Relaxed structures from a DFT study of these cases:
- an O vacancy with added S near the interface of amorphous SiO2 on amorphous InGaZnO4 (model 2)
- an O vacancy near the interface of amorphous SiO2 on amorphous InGaZnO4 (model 2)

They can include metastable forms and reference structures, such as a clean host or a free molecule. Learned potentials proposed many of the starting structures, and made any amorphous part.

A periodic cell (Ga20In20O149SSi35Zn20, charge +2), relaxed in r2SCAN:
245
Lattice="11 0 0 0 11 0 0 0 26.7144" pbc="T T T"
O 4.752 3.223 0.011
In 10.996 9.068 0.034
In 8.442 5.846 0.11
O 3.524 9.089 0.113
Zn 9.041 1.208 0.233
O 7.006 1.519 0.184
Zn 10.767 3.552 0.602
O 7.244 4.018 0.581
O 6.715 6.951 0.732
Zn 5.892 0.204 0.899
O 6.787 9.517 0.916
O 9.749 10.579 0.987
Ga 2.558 10.539 1.064
Zn 2.687 7.591 1.207
O 9.742 7.837 1.277
Zn 2.386 2.57 1.722
O 3.967 6.275 1.702
O 4.245 0.077 1.762
O 9.599 2.457 1.829
O 1.483 9.192 1.812
O 1.059 4.102 2.018
O 1.636 0.864 2.134
O 9.117 5.37 2.112
In 8.499 9.268 2.248
Zn 10.734 6.613 2.347
Zn 10.585 0.74 2.433
In 7.928 3.487 2.591
In 5.748 6.69 2.576
O 1.502 6.858 2.98
O 3.499 3.323 3.053
In 2.844 5.265 3.172
O 6.646 2.055 3.392
O 7.486 7.688 3.449
Ga 4.606 10.306 3.422
O 8.969 10.857 3.538
Ga 1.687 8.614 3.622
O 6.787 5.119 3.659
O 3.592 8.795 3.745
In 0.068 3.586 3.763
Ga 8.521 6.042 3.834
O 6.386 10.226 3.81
Zn 4.864 2.429 4.024
Zn 1.965 0.804 4.168
O 0.231 1.634 4.292
Ga 7.412 0.707 4.42
O 9.193 4.119 4.427
O 4.475 6.291 4.42
O 10.074 6.823 4.442
O 3.89 0.655 4.461
O 0.97 10.012 4.621
Zn 10.113 0.115 5.147
O 1.553 4.64 5.099
Zn 6.905 8.716 5.121
Ga 5.761 5.205 5.334
Ga 3.784 7.75 5.456
O 4.617 3.677 5.639
O 1.86 7.784 5.595
O 8.661 1.391 5.671
Ga 2.808 3.603 6.077
In 0.263 6.338 6.084
O 5.054 9.046 6.079
O 8.342 9.618 6.079
O 6.711 6.845 6.157
O 6.177 1.03 6.261
O 2.507 1.782 6.347
In 9.066 3.313 6.43
O 7.061 4.305 6.409
Ga 1.157 9.455 6.448
In 4.306 0.136 6.493
O 0 10.913 6.934
O 4.092 6.639 7.016
O 9.573 5.372 7.146
Zn 6.139 2.77 7.235
Zn 7.859 0.5 7.285
Ga 0.967 1.4 7.342
O 10.959 2.943 7.309
Ga 7.783 5.865 7.291
O 2.707 9.962 7.3
O 10.909 8.316 7.472
Ga 9.132 8.921 7.521
Zn 5.592 7.786 7.571
O 2.743 4.104 7.888
O 8.032 2.401 8.154
O 1.151 6.14 8.154
Ga 3.043 5.965 8.297
Zn 0.68 4.266 8.445
O 8.313 7.547 8.493
O 4.541 0.561 8.643
O 8.429 10.229 8.733
Zn 3.367 2.495 8.901
O 5.373 3.068 9.003
O 7.113 5.434 9.007
O 1.718 1.366 9.05
Ga 0.671 7.783 9.204
In 3.599 9.736 9.18
O 5.407 8.545 9.308
O 2.599 7.825 9.469
O 4.148 5.709 9.834
Ga 8.71 6.144 9.817
Ga 8.568 2.763 9.856
Ga 5.684 4.656 9.882
Zn 9.941 10.602 9.934
O 9.899 1.516 10.095
In 7.277 8.967 10.095
O 0.515 9.496 10.091
Ga 0.635 1.953 10.4
O 1.001 3.761 10.379
O 9.241 4.433 10.433
O 10.452 6.929 10.377
In 5.249 1.302 10.487
O 3.709 2.759 10.94
Ga 3.362 6.964 11.013
O 7.317 1.967 11.095
O 3.528 10.738 11.092
Zn 10.961 5.172 11.342
O 7.973 7.159 11.251
O 6.158 10.401 11.365
Ga 2.578 4.033 11.527
O 8.889 9.733 11.465
O 6.242 4.645 11.643
O 2.026 5.83 11.553
In 1.588 10.156 11.761
O 0.766 1.046 11.969
O 2.85 8.417 12.221
In 9.752 7.956 12.325
In 7.756 0.303 12.381
In 4.548 9.718 12.641
Zn 6.653 3.148 12.678
O 4.212 6.319 12.732
In 7.377 5.94 12.819
O 1.875 3.646 13.141
O 10.852 6.113 13.084
Zn 1.647 7.1 13.176
O 0.354 8.962 13.33
O 6.084 1.555 13.429
S 5.325 7.221 13.392
O 7.977 4.251 13.844
In 1.134 1.814 13.863
O 8.432 7.364 14.01
O 1.987 10.824 13.961
O 10.338 3.05 14.054
O 8.265 10.843 14.237
O 5.064 10.421 14.431
In 0.798 4.767 14.569
Si 0.844 9.889 14.621
Si 5.301 0.969 14.747
O 3.869 1.756 14.913
Si 9.096 3.651 14.87
O 1.909 6.528 15.125
O 10.721 10.956 15.134
Si 9.165 10.552 15.504
O 1.629 3.042 15.594
Si 5.189 7.544 15.59
Si 8.162 7.801 15.554
O 3.796 8.318 15.655
O 6.599 8.297 15.697
O 8.286 2.692 15.84
O 9.919 4.792 15.847
O 1.29 8.971 15.851
O 9.202 8.975 15.883
Si 3.151 2.677 16.042
O 6.145 1.203 16.117
Si 2.324 7.762 16.122
O 4.106 3.967 16.188
O 5.151 6.256 16.513
O 8.322 6.612 16.632
O 8.613 0.318 16.802
Si 7.583 1.558 16.76
Si 4.814 4.877 17.308
Si 9.383 5.559 17.251
O 2.954 1.861 17.404
O 2.448 7.482 17.683
O 6.2 4.315 17.849
O 10.516 6.305 18.117
O 8.733 4.444 18.182
O 0.641 0.78 18.333
O 7.455 2.111 18.261
O 3.801 5.012 18.534
Si 1.935 1.76 18.646
Si 7.412 3.664 18.695
O 1.367 3.197 19.133
Si 2.528 7.95 19.246
O 9.866 9.751 19.265
O 2.956 9.487 19.449
Si 10.811 0.063 19.549
Si 10.826 6.584 19.726
O 2.887 1.115 19.783
O 1.082 7.582 19.836
O 3.624 7.093 20.038
Si 3.839 5.502 20.088
O 9.867 1.15 20.31
O 7.32 3.796 20.279
O 0.122 5.144 20.419
O 9.636 7.421 20.451
Si 2.558 10.693 20.473
Si 1.261 3.982 20.557
Si 9.267 9 20.623
O 0.96 10.613 20.61
O 5.264 5.289 20.742
O 2.672 4.716 20.867
O 7.678 9.083 20.974
Si 6.436 4.466 21.46
O 1.011 2.876 21.715
Si 9.38 0.622 21.779
O 9.819 10.01 21.826
O 7.76 0.58 21.896
O 3.218 10.678 21.915
Si 7.22 10.059 22.224
O 5.762 3.276 22.304
O 7.291 5.492 22.326
O 5.628 9.931 22.302
O 10.061 1.555 22.9
Si 4.384 10.662 23.013
Si 0.486 2.299 23.134
O 9.611 5.039 23.404
O 8.788 7.45 23.367
O 4.891 1.109 23.518
Si 8.25 5.923 23.551
Si 5.274 2.659 23.689
O 7.826 9.782 23.711
O 1.394 1.261 24.015
O 3.914 3.389 24.238
O 0.485 3.523 24.173
O 0.944 6.042 24.285
O 3.81 9.876 24.291
Si 8.861 8.718 24.375
Si 10.781 4.925 24.485
O 6.443 2.907 24.797
O 3.244 7.325 24.832
O 10.307 9.218 24.817
O 7.574 5.689 24.97
Si 3.997 8.674 25.34
Si 2.048 6.393 25.41
O 5.591 8.396 25.434
Si 1.198 1.299 25.64
Si 3.446 3.555 25.768
O 8.168 8.251 25.798
O 10.251 4.929 26.043
O 2.713 4.977 25.976
O 10.782 1.877 26.181
O 1.514 10.835 26.25
O 2.374 2.376 26.285
Si 6.368 2.98 26.417
Si 6.738 8.297 26.538
O 1.297 7.19 26.604

A periodic cell (Ga20In20O149SSi35Zn20, charge +2), relaxed in r2SCAN:
245
Lattice="11 0 0 0 11 0 0 0 26.7144" pbc="T T T"
O 4.773 3.185 0.038
In 0.015 9.035 -0.001
In 8.502 5.88 0.13
O 3.531 9.057 0.074
O 7.047 1.521 0.24
Zn 9.064 1.182 0.251
Zn 10.793 3.523 0.595
O 7.255 4.037 0.611
O 6.719 6.947 0.697
Zn 5.915 0.198 0.912
O 6.803 9.512 0.879
O 9.771 10.541 0.976
Ga 2.575 10.496 1.056
Zn 2.708 7.563 1.183
O 9.736 7.78 1.212
O 4.258 0.041 1.742
Zn 2.407 2.516 1.725
O 3.98 6.227 1.656
O 9.635 2.44 1.845
O 1.473 9.152 1.775
O 1.094 4.064 2
O 1.657 0.815 2.133
O 9.156 5.348 2.118
In 8.505 9.242 2.209
Zn 10.752 6.597 2.321
Zn 10.614 0.695 2.431
In 5.765 6.64 2.533
In 7.955 3.474 2.588
O 1.513 6.83 2.95
O 3.498 3.276 3.072
In 2.848 5.226 3.12
O 6.676 2.039 3.374
O 7.508 7.663 3.403
Ga 4.63 10.262 3.403
O 8.992 10.815 3.522
Ga 1.68 8.593 3.586
O 3.59 8.753 3.65
In 0.069 3.549 3.729
O 6.816 5.099 3.651
O 6.426 10.212 3.735
Ga 8.542 6.031 3.83
Zn 4.897 2.394 4
Zn 1.987 0.791 4.18
O 0.236 1.605 4.269
O 3.926 0.62 4.433
Ga 7.439 0.684 4.389
O 9.214 4.12 4.426
O 4.503 6.253 4.363
O 10.088 6.839 4.422
O 0.982 9.994 4.593
O 1.568 4.623 5.044
Zn 10.122 0.082 5.132
Zn 6.965 8.712 5.06
Ga 5.786 5.196 5.323
Ga 3.793 7.727 5.361
O 1.871 7.773 5.544
O 8.678 1.375 5.643
O 4.655 3.644 5.616
O 5.062 9.043 5.915
Ga 2.825 3.555 5.985
In 0.296 6.321 6.029
O 6.779 6.839 6.118
O 8.382 9.577 6.079
O 6.204 0.991 6.23
O 2.478 1.744 6.253
In 9.061 3.305 6.411
O 7.069 4.319 6.437
Ga 1.174 9.443 6.421
In 4.333 0.104 6.46
O 4.143 6.636 6.921
O 0.019 10.901 6.908
O 9.615 5.369 7.143
Zn 6.142 2.736 7.194
Zn 7.884 0.466 7.259
Ga 0.952 1.412 7.294
O 10.97 2.964 7.253
Ga 7.823 5.885 7.312
O 2.736 9.926 7.257
Zn 5.629 7.832 7.423
O 10.953 8.335 7.507
Ga 9.157 8.905 7.551
O 2.763 4.054 7.791
O 8.027 2.377 8.119
O 1.254 6.172 8.062
Ga 3.108 5.883 8.166
Zn 0.668 4.322 8.366
O 8.354 7.518 8.527
O 4.491 0.648 8.598
O 8.457 10.227 8.723
Zn 3.359 2.456 8.832
O 1.707 1.353 8.997
O 5.358 3.054 8.966
O 7.16 5.413 9.042
O 5.477 8.771 9.018
In 3.612 9.796 9.146
Ga 0.731 7.735 9.185
O 2.602 7.919 9.579
O 4.163 5.76 9.688
Ga 8.592 2.733 9.809
Ga 5.645 4.653 9.769
Ga 8.765 6.095 9.851
O 9.994 1.565 9.985
Zn 9.906 10.661 9.98
In 7.206 9 10.097
O 1.106 3.909 10.264
O 10.558 6.731 10.275
Ga 0.716 2.061 10.355
O 0.295 9.3 10.37
In 5.235 1.37 10.486
O 9.249 4.365 10.456
O 3.604 2.699 10.931
Ga 3.635 7.119 10.974
O 7.37 2.043 11.086
O 3.488 10.713 11.054
O 8.111 7.164 11.323
O 6.126 10.553 11.271
O 8.778 9.783 11.443
Ga 2.633 4.085 11.549
Zn 10.855 4.931 11.502
O 5.941 4.601 11.594
O 5.282 7.787 11.672
In 1.599 10.208 11.83
O 0.759 1.115 11.91
In 10.022 8.075 11.943
O 2.896 5.821 12.06
In 7.685 0.353 12.403
In 6.574 6.337 12.401
O 2.786 8.466 12.365
In 4.593 9.623 12.527
Zn 6.918 3.299 12.632
O 1.3 3.808 12.825
O 10.955 6.284 12.972
Zn 1.794 7.067 13.198
O 0.226 9.148 13.325
O 6.157 1.697 13.392
O 8.069 4.488 13.64
In 0.982 1.948 13.81
O 1.857 0.021 14.026
O 8.163 10.719 14.227
O 10.238 3.136 14.32
O 5.016 10.52 14.267
Si 5.285 1.059 14.626
In 0.617 4.906 14.57
Si 0.751 10.002 14.62
O 3.909 1.945 14.807
S 6.285 6.272 14.846
O 7.667 7.244 14.781
Si 8.907 3.865 14.871
O 1.825 6.548 15.178
O 10.598 10.98 15.212
O 1.743 3.281 15.356
Si 9.044 10.606 15.531
O 3.789 8.233 15.641
O 7.977 2.956 15.8
O 1.288 9.048 15.786
O 9.678 5.056 15.868
Si 3.174 2.818 15.961
O 6.05 1.208 16.058
Si 2.255 7.811 16.12
O 9.01 9.066 16.091
Si 5.118 7.564 16.217
O 4.133 4.083 16.309
Si 7.883 7.968 16.283
O 6.371 8.497 16.631
O 8.546 0.546 16.728
Si 7.436 1.71 16.701
O 2.796 1.948 17.251
O 4.71 6.452 17.277
O 8.278 6.796 17.295
Si 9.365 5.596 17.431
Si 4.764 4.857 17.579
O 2.277 7.609 17.699
O 6.309 4.533 17.806
O 7.277 2.187 18.229
O 10.634 6.212 18.203
O 0.596 0.797 18.309
O 8.812 4.362 18.279
Si 1.908 1.766 18.582
Si 7.384 3.723 18.706
O 3.919 4.515 18.887
O 1.366 3.175 19.182
Si 2.514 7.882 19.288
O 9.884 9.733 19.258
Si 10.812 0.063 19.542
O 2.93 1.038 19.602
O 3.016 9.38 19.587
Si 10.851 6.518 19.821
O 3.626 6.904 19.886
O 1.123 7.487 19.989
O 9.858 1.128 20.323
O 7.177 3.865 20.269
Si 3.79 5.357 20.28
Si 2.593 10.698 20.445
O 0.045 5.063 20.516
O 9.641 7.394 20.455
Si 1.198 3.912 20.626
Si 9.278 8.974 20.612
O 0.992 10.629 20.576
O 7.684 9.054 20.941
O 2.547 4.703 21.049
O 5.13 5.303 21.12
Si 6.401 4.437 21.565
O 0.966 2.748 21.721
Si 9.367 0.583 21.784
O 9.832 9.977 21.815
O 7.747 0.539 21.87
O 3.254 10.843 21.886
Si 7.201 10.02 22.189
O 5.608 9.897 22.256
O 5.852 3.147 22.352
O 7.334 5.431 22.376
O 10.024 1.491 22.939
Si 4.389 10.642 23.003
Si 0.461 2.219 23.161
O 9.652 5.004 23.411
O 8.826 7.418 23.359
O 4.966 1.017 23.633
Si 8.299 5.892 23.576
Si 5.333 2.579 23.746
O 7.816 9.737 23.669
O 1.383 1.188 24.027
O 0.497 3.46 24.178
O 3.755 9.783 24.204
O 3.962 3.318 24.254
O 0.99 5.978 24.268
Si 8.871 8.702 24.347
Si 10.819 4.877 24.49
O 6.492 2.884 24.847
O 3.29 7.25 24.83
O 10.312 9.219 24.789
O 7.636 5.673 25.002
Si 4.001 8.633 25.302
Si 2.082 6.334 25.403
O 5.604 8.41 25.391
Si 1.211 1.251 25.65
Si 3.474 3.498 25.777
O 8.176 8.25 25.77
O 2.731 4.914 25.975
O 10.291 4.902 26.046
O 10.803 1.839 26.197
O 1.521 10.784 26.249
O 2.403 2.314 26.284
Si 6.399 2.975 26.462
Si 6.743 8.294 26.502
O 1.32 7.148 26.578

A periodic cell (Ga20In20O149SSi35Zn20, charge +1, net moment 1 μB), relaxed in r2SCAN:
245
Lattice="11 0 0 0 11 0 0 0 26.7144" pbc="T T T"
O 4.79 3.164 0.004
In 8.425 5.771 0.047
In 0.035 9.054 0.048
O 3.569 9.057 0.149
Zn 9.069 1.185 0.239
O 7.036 1.45 0.225
O 7.277 3.957 0.547
Zn 10.788 3.529 0.6
O 6.713 6.885 0.706
O 6.864 9.469 0.888
Zn 5.935 0.134 0.968
O 9.794 10.573 0.988
Ga 2.587 10.527 1.086
Zn 2.704 7.576 1.236
O 9.791 7.853 1.299
Zn 2.408 2.567 1.72
O 3.993 6.252 1.704
O 4.267 0.057 1.785
O 9.611 2.445 1.808
O 1.49 9.189 1.809
O 1.078 4.097 2.004
O 1.668 0.863 2.139
O 9.115 5.366 2.065
Zn 10.756 6.581 2.323
In 8.548 9.265 2.257
Zn 10.617 0.747 2.434
In 7.949 3.476 2.583
In 5.765 6.686 2.574
O 3.521 3.322 3.046
O 1.524 6.852 2.953
In 2.868 5.263 3.188
O 6.651 2.067 3.389
O 7.504 7.681 3.425
Ga 4.609 10.281 3.455
O 8.981 10.87 3.527
O 6.801 5.116 3.643
Ga 1.673 8.608 3.625
O 3.58 8.772 3.709
O 6.413 10.234 3.744
In 0.101 3.612 3.768
Ga 8.543 6.037 3.805
Zn 4.869 2.427 4.039
Zn 1.981 0.833 4.202
O 0.24 1.654 4.271
Ga 7.415 0.717 4.416
O 9.205 4.124 4.386
O 4.481 6.286 4.436
O 10.101 6.811 4.407
O 3.906 0.647 4.479
O 0.974 10.028 4.612
Zn 10.12 0.124 5.133
O 1.569 4.677 5.076
Zn 6.938 8.727 5.082
Ga 5.793 5.207 5.327
Ga 3.766 7.746 5.452
O 8.686 1.417 5.641
O 4.626 3.692 5.644
O 1.846 7.794 5.567
O 5.063 9.059 5.954
Ga 2.805 3.656 6.092
In 0.261 6.376 6.104
O 6.722 6.846 6.128
O 8.375 9.613 6.051
O 6.213 1.014 6.211
O 2.474 1.832 6.301
In 9.083 3.343 6.404
O 7.092 4.33 6.4
Ga 1.153 9.495 6.449
In 4.345 0.112 6.499
O 0.017 10.974 6.912
O 9.59 5.39 7.089
O 4.059 6.704 7.066
Zn 6.167 2.771 7.184
Zn 7.9 0.504 7.26
Ga 0.936 1.489 7.322
O 10.967 3.051 7.328
Ga 7.809 5.907 7.308
O 2.734 9.924 7.276
Zn 5.626 7.831 7.473
O 10.932 8.365 7.467
Ga 9.137 8.925 7.524
O 2.702 4.164 7.886
O 8.046 2.398 8.096
O 1.135 6.215 8.212
Ga 3.02 6.027 8.37
O 8.354 7.513 8.437
O 4.493 0.644 8.591
Zn 0.617 4.356 8.565
O 8.445 10.242 8.708
Zn 3.401 2.492 8.764
O 5.412 3.115 8.926
O 1.706 1.449 9.004
O 7.114 5.462 9.016
O 5.45 8.784 9.056
In 3.572 9.787 9.186
Ga 0.701 7.862 9.254
O 2.635 7.822 9.622
Ga 8.573 2.784 9.788
Ga 5.648 4.686 9.834
O 3.985 5.606 9.946
Ga 8.701 6.192 9.884
Zn 9.953 10.691 9.907
O 9.975 1.62 10.006
O 0.559 9.608 10.038
In 7.175 9.077 10.113
Ga 0.715 2.057 10.392
O 9.241 4.443 10.395
O 10.373 7.114 10.372
In 5.257 1.392 10.46
O 0.996 3.923 10.557
O 3.657 2.713 10.749
O 7.354 2.128 11.069
O 3.506 10.72 11.073
Ga 3.576 7.15 11.197
O 7.88 7.279 11.183
O 6.14 10.602 11.3
Ga 2.754 4.158 11.371
O 8.827 9.894 11.409
O 6.052 4.743 11.619
O 5.211 7.817 11.842
In 1.575 10.227 11.783
O 0.738 1.124 11.939
Zn 10.471 4.499 11.939
O 2.711 5.85 12.232
In 9.524 8.138 12.337
In 7.712 0.471 12.375
O 2.698 8.495 12.396
O 10.747 6.36 12.542
In 4.566 9.679 12.608
Zn 6.908 3.405 12.684
In 6.642 6.454 12.666
O 2.394 3.454 13.033
Zn 1.403 7.226 13.157
O 6.152 1.78 13.377
O 0.217 9.054 13.361
O 10.396 3.296 13.586
O 8.16 4.528 13.65
In 1.126 1.998 13.793
O 8.125 7.501 13.88
O 1.928 10.969 13.945
O 8.265 10.779 14.149
O 5.104 10.589 14.308
In 2.833 4.891 14.386
S 5.276 5.6 14.537
Si 9.245 3.841 14.649
Si 0.824 9.991 14.595
Si 5.411 1.115 14.681
O 4.039 1.938 15.043
O 1.836 6.6 15.057
O 10.685 10.985 15.169
Si 9.136 10.528 15.446
O 8.539 2.648 15.514
O 1.732 3.116 15.482
Si 8.041 7.792 15.486
O 3.876 8.154 15.611
O 9.969 4.79 15.786
O 6.475 8.146 15.805
O 9.109 8.95 15.813
O 1.39 9.065 15.774
Si 5.163 7.236 15.921
O 6.31 1.319 16.016
Si 2.342 7.806 16.055
Si 3.112 2.635 16.158
O 3.769 4.114 16.517
O 8.346 6.591 16.501
Si 7.775 1.675 16.582
O 8.643 0.329 16.739
Si 9.431 5.567 17.12
O 4.909 6.426 17.298
O 2.847 1.724 17.426
O 6.216 4.197 17.533
Si 4.76 4.836 17.606
O 2.349 7.495 17.622
O 10.528 6.328 18.046
O 7.694 2.225 18.097
O 8.703 4.607 18.184
O 0.567 0.769 18.41
Si 7.402 3.741 18.543
Si 1.889 1.698 18.721
O 4.084 4.558 19.02
O 1.418 3.17 19.191
Si 2.489 7.854 19.201
O 9.797 9.723 19.297
O 2.933 9.38 19.473
Si 10.754 0.014 19.605
Si 10.777 6.53 19.661
O 2.847 1.017 19.83
O 1.068 7.48 19.845
O 3.594 6.947 19.922
O 6.989 3.922 20.074
O 9.836 1.093 20.405
O 0.015 5.072 20.354
Si 3.798 5.42 20.365
O 9.606 7.37 20.421
Si 2.519 10.579 20.493
Si 1.173 3.956 20.599
Si 9.23 8.934 20.643
O 0.92 10.509 20.626
O 7.645 9.007 21.017
O 2.509 4.755 21.055
O 5.092 5.386 21.291
Si 6.402 4.468 21.482
O 0.894 2.814 21.717
Si 9.353 0.54 21.861
O 9.789 9.925 21.869
O 3.185 10.548 21.935
O 7.734 0.496 21.977
O 7.476 5.393 22.206
O 5.921 3.173 22.311
Si 7.196 9.968 22.276
O 5.606 9.841 22.35
O 10.033 1.47 22.991
Si 4.358 10.598 23.024
Si 0.46 2.236 23.164
O 8.862 7.381 23.349
O 9.719 4.986 23.374
O 4.857 1.068 23.457
Si 8.34 5.842 23.489
Si 5.331 2.586 23.671
O 7.812 9.67 23.754
O 1.404 1.2 24.01
O 3.995 3.367 24.221
O 0.541 3.466 24.199
O 1.019 5.993 24.291
O 3.807 9.864 24.342
Si 8.895 8.631 24.381
Si 10.854 4.883 24.489
O 6.485 2.765 24.805
O 10.319 9.175 24.834
O 7.612 5.572 24.877
O 3.299 7.297 24.855
Si 2.108 6.356 25.428
O 5.631 8.39 25.433
Si 4.032 8.652 25.372
Si 1.236 1.264 25.64
Si 3.5 3.512 25.748
O 8.207 8.101 25.788
O 2.777 4.936 25.974
O 10.283 4.905 26.03
O 10.825 1.845 26.188
O 2.42 2.339 26.257
O 1.557 10.803 26.255
Si 6.399 2.892 26.42
Si 6.778 8.241 26.532
O 1.339 7.152 26.608

A periodic cell (Ga20In20O149SSi35Zn20, charge +2), relaxed in HSE06:
245
Lattice="11 0 0 0 11 0 0 0 26.7144" pbc="T T T"
O 4.736 3.196 -0.002
In 0.002 9.077 0.047
In 8.375 5.724 0.061
O 3.54 9.1 0.091
Zn 9.023 1.195 0.204
O 6.968 1.461 0.164
Zn 10.749 3.54 0.609
O 7.223 3.951 0.578
O 6.741 6.903 0.73
Zn 5.878 0.116 0.865
O 6.817 9.461 0.923
O 9.754 10.592 0.981
Ga 2.566 10.55 1.059
Zn 2.714 7.607 1.197
O 9.812 7.901 1.347
Zn 2.373 2.606 1.724
O 4.006 6.313 1.729
O 4.251 0.05 1.773
O 9.551 2.439 1.781
O 1.515 9.2 1.81
O 1.024 4.109 2.033
O 1.647 0.884 2.117
O 9.095 5.376 2.072
Zn 10.768 6.58 2.31
In 8.535 9.278 2.256
Zn 10.577 0.778 2.413
In 7.948 3.483 2.609
In 5.788 6.7 2.585
O 1.532 6.859 2.977
O 3.492 3.362 3.052
In 2.894 5.305 3.193
O 6.652 2.09 3.423
Ga 4.603 10.321 3.449
O 7.502 7.702 3.456
O 8.966 10.863 3.545
Ga 1.687 8.616 3.618
O 6.815 5.138 3.667
In 0.125 3.622 3.821
Ga 8.546 6.055 3.8
O 3.583 8.818 3.771
O 6.382 10.248 3.827
Zn 4.854 2.454 4.028
Zn 1.959 0.783 4.134
O 0.246 1.657 4.272
Ga 7.417 0.723 4.414
O 9.22 4.102 4.406
O 4.505 6.319 4.43
O 10.107 6.78 4.423
O 3.879 0.673 4.477
O 0.968 10.013 4.616
Zn 10.127 0.151 5.143
O 1.577 4.662 5.127
Zn 6.914 8.738 5.131
Ga 5.791 5.225 5.338
Ga 3.779 7.776 5.457
O 4.629 3.719 5.635
O 1.844 7.801 5.598
O 8.659 1.402 5.671
Ga 2.835 3.638 6.108
In 0.268 6.363 6.094
O 5.055 9.069 6.077
O 8.341 9.614 6.125
O 6.713 6.846 6.191
O 6.172 1.034 6.281
O 2.539 1.825 6.397
In 9.078 3.321 6.424
O 7.087 4.31 6.41
In 4.307 0.153 6.505
Ga 1.157 9.473 6.451
O 0.033 10.949 6.92
O 4.055 6.692 7.015
O 9.585 5.391 7.115
Zn 6.172 2.772 7.244
Zn 7.863 0.481 7.278
O 10.97 2.981 7.311
Ga 7.804 5.866 7.3
O 2.713 9.968 7.304
Ga 0.978 1.438 7.352
O 10.915 8.343 7.501
Zn 5.576 7.801 7.564
Ga 9.133 8.92 7.566
O 2.761 4.148 7.912
O 8.056 2.39 8.149
O 1.155 6.167 8.174
Ga 3.049 6.009 8.32
Zn 0.725 4.277 8.467
O 8.337 7.539 8.543
O 4.532 0.564 8.66
O 8.419 10.22 8.767
Zn 3.386 2.51 8.902
O 5.379 3.067 9.003
O 7.159 5.402 9.006
O 1.71 1.441 9.062
Ga 0.66 7.777 9.242
In 3.592 9.741 9.173
O 5.4 8.562 9.301
O 2.598 7.822 9.538
O 4.229 5.785 9.783
Ga 8.575 2.723 9.853
Ga 5.7 4.66 9.856
Ga 8.714 6.12 9.852
Zn 9.908 10.614 9.992
O 9.944 1.535 10.105
In 7.26 8.939 10.114
O 0.461 9.467 10.134
Ga 0.669 1.997 10.445
O 9.235 4.39 10.439
O 10.476 6.867 10.426
In 5.253 1.287 10.488
O 1.065 3.834 10.45
O 3.731 2.709 10.959
Ga 3.547 7.058 11.019
O 7.325 1.93 11.09
O 3.473 10.667 11.078
O 7.97 7.111 11.288
Zn 10.863 5.05 11.415
O 6.111 10.392 11.351
O 8.829 9.696 11.489
Ga 2.66 3.985 11.629
O 6.188 4.633 11.632
In 1.545 10.126 11.788
O 2.59 5.791 11.905
O 0.779 1.037 11.977
In 9.732 7.914 12.33
O 2.755 8.405 12.289
In 7.683 0.257 12.396
O 5.11 7.471 12.362
In 4.501 9.641 12.596
Zn 6.719 3.139 12.654
In 7.237 5.963 12.849
O 10.931 6.063 13.068
O 1.797 3.573 13.154
Zn 1.678 7.045 13.202
O 6.055 1.562 13.405
O 0.254 8.966 13.351
S 4.947 6.42 13.676
O 8.008 4.257 13.786
In 1.077 1.762 13.9
O 8.366 7.335 13.987
O 1.925 10.796 13.985
O 10.321 3.018 14.101
O 8.277 10.933 14.239
O 5.069 10.392 14.34
In 0.802 4.72 14.607
Si 0.788 9.854 14.636
Si 5.287 0.935 14.707
O 3.863 1.722 14.924
Si 9.064 3.647 14.864
O 1.894 6.485 15.163
O 10.698 10.932 15.187
Si 8.095 7.789 15.528
Si 9.131 10.562 15.509
O 1.629 3.001 15.611
Si 5.137 7.491 15.591
O 3.774 8.323 15.615
O 6.533 8.26 15.649
O 8.211 2.714 15.823
O 9.886 4.791 15.837
O 1.251 8.923 15.848
O 9.114 8.978 15.844
O 6.13 1.144 16.081
Si 3.151 2.644 16.053
Si 2.316 7.746 16.115
O 4.081 3.957 16.199
O 5.084 6.271 16.603
O 8.29 6.613 16.613
Si 7.544 1.552 16.738
O 8.593 0.333 16.806
Si 9.343 5.558 17.236
Si 4.768 4.86 17.341
O 2.97 1.844 17.423
O 2.477 7.479 17.672
O 6.163 4.308 17.852
O 10.477 6.293 18.106
O 7.404 2.104 18.236
O 8.691 4.441 18.159
O 0.659 0.772 18.35
O 3.766 4.964 18.575
Si 1.954 1.743 18.666
Si 7.379 3.653 18.678
O 1.392 3.179 19.154
Si 2.534 7.932 19.234
O 9.879 9.747 19.262
O 2.957 9.466 19.44
Si 10.825 0.051 19.557
Si 10.819 6.569 19.705
O 2.903 1.089 19.797
O 1.082 7.555 19.797
O 3.618 7.076 20.039
Si 3.82 5.487 20.115
O 9.88 1.135 20.315
O 7.295 3.781 20.259
O 0.117 5.13 20.393
O 9.649 7.417 20.442
Si 2.568 10.663 20.472
Si 1.256 3.975 20.566
Si 9.281 8.992 20.614
O 0.972 10.592 20.612
O 5.247 5.28 20.763
O 2.652 4.721 20.905
O 7.695 9.072 20.966
Si 6.438 4.462 21.449
O 0.993 2.876 21.72
Si 9.391 0.607 21.779
O 9.829 9.997 21.819
O 7.776 0.559 21.9
O 3.233 10.618 21.908
Si 7.245 10.037 22.222
O 5.786 3.279 22.313
O 7.321 5.494 22.275
O 5.655 9.915 22.292
O 10.062 1.541 22.901
Si 4.407 10.639 22.993
Si 0.479 2.295 23.137
O 9.616 5.03 23.399
O 8.805 7.432 23.365
O 4.885 1.101 23.468
Si 8.255 5.911 23.521
Si 5.274 2.642 23.675
O 7.846 9.754 23.709
O 1.391 1.262 24.014
O 3.917 3.37 24.224
O 0.477 3.517 24.173
O 0.944 6.031 24.295
O 3.863 9.864 24.286
Si 8.877 8.691 24.379
Si 10.779 4.92 24.485
O 6.431 2.862 24.797
O 3.248 7.327 24.818
O 10.313 9.195 24.834
O 7.544 5.658 24.917
Si 4.019 8.661 25.333
Si 2.06 6.392 25.404
O 5.605 8.357 25.455
Si 1.196 1.305 25.636
Si 3.445 3.549 25.748
O 8.187 8.203 25.795
O 10.231 4.918 26.034
O 2.741 4.982 25.957
O 10.781 1.874 26.171
O 1.524 10.847 26.248
O 2.361 2.392 26.274
Si 6.342 2.92 26.413
Si 6.766 8.25 26.541
O 1.321 7.185 26.603
